Orthorhombic RbLi5H4At2 from first principles

RbLi5H4At2 was derived from Na3H2At (Immm; itself a constructed crystal) by replacing 83.3% of the Na by Li in an ordered pattern, then replacing Na by Rb.

We optimised the atoms and lattice with plane-wave r2SCAN in our DFT code, keeping the symmetry. For comparison we relaxed it with the hybrid HSE06 (VASP) and PBEsol (our DFT code).

Computing times, on virtual CPUs of a shared AMD EPYC server
Method | k-points | One run
r2SCAN (our DFT code) | 5×5×5 | 98 s on 1 CPU
PBEsol (our DFT code) | 5×5×5 | 63 s on 1 CPU
DSH (VASP) | 3×3×3 | not given
HSE06 (VASP) | 3×3×3 | not given
One run is the wall time to compute the 12-atom cell from scratch, at fixed geometry with those k-points, plus any analysis of its bands, orbitals and charges, which differs between methods. One run of DSH (VASP) leaves out the run for its permittivity. Semilocal runs correct the energies, forces and stresses of HSE06 (VASP) for a coarse k-mesh, and a single run's time leaves them out.

Spin-orbit coupling splits the 6p bands of At by 2 eV or more, so the gaps, masses and densities of states of a method without it are rough. The HSE06 k-mesh is coarse, which can put its gap about 0.05 eV off.

data_RbLi5H4At2
_symmetry_space_group_name_H-M 'C222'
_symmetry_Int_Tables_number 21
_cell_length_a 6.201
_cell_length_b 11.199
_cell_length_c 6.433
_cell_angle_alpha 90
_cell_angle_beta 90
_cell_angle_gamma 90
loop_
_atom_site_label
_atom_site_fract_x
_atom_site_fract_y
_atom_site_fract_z
H1 0.228 0.0722 0.6924
Li1 0.25 0.25 0.691
Li2 0 0 0
Li3 0 0.5 0.5
Rb1 0 0.5 0
Li4 0 0 0.5
At1 0.25 0.25 0.2291

Property | r2SCAN | HSE06 | PBEsol
Band gap (eV) | 3.53 | 3.92 | 2.82
Formation energy (eV/atom) | −0.620 | −0.610 | −0.537
Volume per atom (Å³) | 18.61 | 18.25 | 17.65
Harmonic-mean electron mass (m_e) | 0.816 | 0.781 | 0.757
Harmonic-mean hole mass (m_e) | 1.24 | 1.18 | 1.14

In r2SCAN the gap is indirect; the valence edge is mainly H s and At p; the conduction edge is mainly Li s. OFR2 in the program VASP has no result, as its relaxation didn't settle in 14 steps.

At 0 K, r2SCAN finds it unstable, with imaginary vibration at the zone centre (down to 272i cm⁻¹).